Relaxed structures from a DFT study of a 5-layer stack of WS2 in AbA CaC AbA CaC AbA stacking; sites lettered from the bottom, anions in capitals

They can include metastable forms, forms that only their symmetry keeps from distorting, and reference structures, such as a clean host or a free molecule. Many lattices were held, and may come from another functional.

A free-standing sheet (10 S and 5 W atoms), relaxed in r2SCAN+rVV10:
15
Lattice="2.7482 -1.5867 0 2.7482 1.5867 0 0 0 43" pbc="T T F"
S 0 0 7.423
W 1.832 0 8.988
S 0 0 10.553
S 3.664 0 13.684
W 0 0 15.249
S 3.664 0 16.814
S 0 0 19.935
W 1.832 0 21.5
S 0 0 23.065
S 3.664 0 26.186
W 0 0 27.751
S 3.664 0 29.316
S 0 0 32.447
W 1.832 0 34.012
S 0 0 35.577

A free-standing sheet (10 S and 5 W atoms), relaxed in rev-vdW-DF2:
15
Lattice="2.7455 -1.5851 0 2.7455 1.5851 0 0 0 43" pbc="T T F"
S 0 0 7.502
W 1.83 0 9.081
S 0 0 10.66
S 3.661 0 13.711
W 0 0 15.291
S 3.661 0 16.871
S 0 0 19.921
W 1.83 0 21.5
S 0 0 23.079
S 3.661 0 26.129
W 0 0 27.709
S 3.661 0 29.289
S 0 0 32.34
W 1.83 0 33.919
S 0 0 35.498

A free-standing sheet (10 S and 5 W atoms), relaxed in optB86b-vdW:
15
Lattice="2.7439 -1.5842 0 2.7439 1.5842 0 0 0 43" pbc="T T F"
S 0 0 7.465
W 1.829 0 9.045
S 0 0 10.624
S 3.659 0 13.693
W 0 0 15.273
S 3.659 0 16.853
S 0 0 19.92
W 1.829 0 21.5
S 0 0 23.08
S 3.659 0 26.147
W 0 0 27.727
S 3.659 0 29.307
S 0 0 32.376
W 1.829 0 33.955
S 0 0 35.535

A free-standing sheet (10 S and 5 W atoms), relaxed in LDA:
15
Lattice="2.7114 -1.5654 0 2.7114 1.5654 0 0 0 43" pbc="T T F"
S 0 0 7.789
W 1.808 0 9.354
S 0 0 10.92
S 3.615 0 13.858
W 0 0 15.424
S 3.615 0 16.99
S 0 0 19.934
W 1.808 0 21.5
S 0 0 23.066
S 3.615 0 26.01
W 0 0 27.576
S 3.615 0 29.142
S 0 0 32.08
W 1.808 0 33.646
S 0 0 35.211
